Relaxed structures from a DFT study of COOH adsorbed on Co/Si-terminated CoSi2(110)

They can include metastable forms and reference structures, such as a clean host or a free molecule. Learned potentials proposed many of the starting structures, and made any amorphous part.

A slab (CCo30HO2Si60), relaxed in rev-vdW-DF2 with the first 54 atoms held:
94
Lattice="11.3475 0 0 -3.7825 10.6985 0 0 0 22.5" pbc="T T F"
Co 0 0 6
Si 6.935 0.446 6
Si 9.456 1.337 6
Co 5.043 1.783 6
Si 0.63 2.229 6
Si 3.152 3.12 6
Co -1.261 3.566 6
Si 5.674 4.012 6
Si 8.195 4.904 6
Co 3.783 5.349 6
Si -0.63 5.795 6
Si 1.891 6.687 6
Co -2.522 7.132 6
Si 4.413 7.578 6
Si 6.935 8.47 6
Co 2.522 8.915 6
Si -1.891 9.361 6
Si 0.63 10.253 6
Si 1.261 0.446 7.891
Co 8.195 0.892 7.891
Si 3.783 1.337 7.891
Si 6.304 2.229 7.891
Co 1.891 2.675 7.891
Si 8.826 3.12 7.891
Si 0 4.012 7.891
Co 6.935 4.458 7.891
Si 2.522 4.904 7.891
Si 5.043 5.795 7.891
Co 0.63 6.241 7.891
Si 7.565 6.687 7.891
Si -1.261 7.578 7.891
Co 5.674 8.024 7.891
Si 1.261 8.47 7.891
Si 3.782 9.361 7.891
Co -0.63 9.807 7.891
Si 6.304 10.253 7.891
Co 0 0 9.783
Si 6.935 0.446 9.783
Si 9.456 1.337 9.783
Co 5.043 1.783 9.783
Si 0.63 2.229 9.783
Si 3.152 3.12 9.783
Co -1.261 3.566 9.783
Si 5.674 4.012 9.783
Si 8.195 4.904 9.783
Co 3.783 5.349 9.783
Si -0.63 5.795 9.783
Si 1.891 6.687 9.783
Co -2.522 7.132 9.783
Si 4.413 7.578 9.783
Si 6.935 8.47 9.783
Co 2.522 8.915 9.783
Si -1.891 9.361 9.783
Si 0.63 10.253 9.783
Co 8.182 0.898 11.618
Co 6.907 4.45 11.61
Co 0.629 6.254 11.6
Co 5.716 8.01 11.619
Si 1.247 0.478 11.669
Si 3.779 1.342 11.686
Si 6.29 2.229 11.693
Co 1.89 2.697 11.672
Si 8.816 3.134 11.69
Si -0.024 4.022 11.69
Si 2.528 4.933 11.708
Si 5.027 5.801 11.706
Si 7.594 6.659 11.72
Si -1.28 7.542 11.734
Si 1.294 8.452 11.703
Si 3.809 9.344 11.686
Si 6.282 10.242 11.653
Co -0.653 9.785 11.778
Si 0.796 10.281 13.445
Si 9.423 1.38 13.535
Si 0.54 2.208 13.508
Si 3.196 3.151 13.511
Si -2.026 9.354 13.528
Co 7.495 10.687 13.486
Si 6.988 0.442 13.556
Co 5.059 1.795 13.559
Co 10.04 3.631 13.572
Si 5.679 4.05 13.564
Si 8.044 4.822 13.575
Co 3.773 5.406 13.577
Si -0.481 5.78 13.553
Si 1.819 6.661 13.584
Si 4.56 7.61 13.586
Si 6.941 8.393 13.609
Co 2.6 8.87 13.561
Co -2.462 6.967 13.686
O -1.457 9 15.199
C -1.803 7.736 15.252
H -1.908 6.291 16.443
O -1.636 7.23 16.469

A slab (CCo30HO2Si60), relaxed in rev-vdW-DF2 with the first 54 atoms held:
94
Lattice="11.3475 0 0 -3.7825 10.6985 0 0 0 22.5" pbc="T T F"
Co 0 0 6
Si 6.935 0.446 6
Si 9.456 1.337 6
Co 5.043 1.783 6
Si 0.63 2.229 6
Si 3.152 3.12 6
Co -1.261 3.566 6
Si 5.674 4.012 6
Si 8.195 4.904 6
Co 3.783 5.349 6
Si -0.63 5.795 6
Si 1.891 6.687 6
Co -2.522 7.132 6
Si 4.413 7.578 6
Si 6.935 8.47 6
Co 2.522 8.915 6
Si -1.891 9.361 6
Si 0.63 10.253 6
Si 1.261 0.446 7.891
Co 8.195 0.892 7.891
Si 3.783 1.337 7.891
Si 6.304 2.229 7.891
Co 1.891 2.675 7.891
Si 8.826 3.12 7.891
Si 0 4.012 7.891
Co 6.935 4.458 7.891
Si 2.522 4.904 7.891
Si 5.043 5.795 7.891
Co 0.63 6.241 7.891
Si 7.565 6.687 7.891
Si -1.261 7.578 7.891
Co 5.674 8.024 7.891
Si 1.261 8.47 7.891
Si 3.782 9.361 7.891
Co -0.63 9.807 7.891
Si 6.304 10.253 7.891
Co 0 0 9.783
Si 6.935 0.446 9.783
Si 9.456 1.337 9.783
Co 5.043 1.783 9.783
Si 0.63 2.229 9.783
Si 3.152 3.12 9.783
Co -1.261 3.566 9.783
Si 5.674 4.012 9.783
Si 8.195 4.904 9.783
Co 3.783 5.349 9.783
Si -0.63 5.795 9.783
Si 1.891 6.687 9.783
Co -2.522 7.132 9.783
Si 4.413 7.578 9.783
Si 6.935 8.47 9.783
Co 2.522 8.915 9.783
Si -1.891 9.361 9.783
Si 0.63 10.253 9.783
Co 8.169 0.9 11.63
Co 1.889 2.69 11.621
Co 6.932 4.452 11.614
Co 0.641 6.228 11.63
Si 1.251 0.474 11.693
Si 3.776 1.355 11.701
Si 6.299 2.234 11.676
Si 8.836 3.127 11.697
Si -0.015 4.004 11.71
Si 2.543 4.91 11.716
Si 5.036 5.787 11.698
Si 7.559 6.672 11.665
Si -1.246 7.557 11.688
Co 5.696 8.02 11.652
Si 1.272 8.454 11.701
Si 3.8 9.366 11.664
Si 6.278 10.253 11.663
Co -0.629 9.809 11.754
Co 11.245 0.049 13.504
Si 9.379 1.356 13.541
Co 5.077 1.86 13.521
Si 0.648 2.239 13.538
Si 3.122 3.1 13.541
Si 8.159 4.845 13.549
Si -0.621 5.796 13.528
Si 1.897 6.689 13.529
Co 8.789 7.041 13.502
Si 4.463 7.549 13.543
Co 2.61 8.899 13.511
Si -2.059 9.306 13.463
Si 0.756 10.301 13.517
Si 6.936 0.46 13.601
Co 10.08 3.558 13.585
Si 5.727 4.069 13.559
Co 3.801 5.34 13.59
Si 6.941 8.471 13.62
C -1.214 9.606 15.141
O 0.001 10.03 15.15
H -2.661 9.101 16.226
O -1.739 9.422 16.34
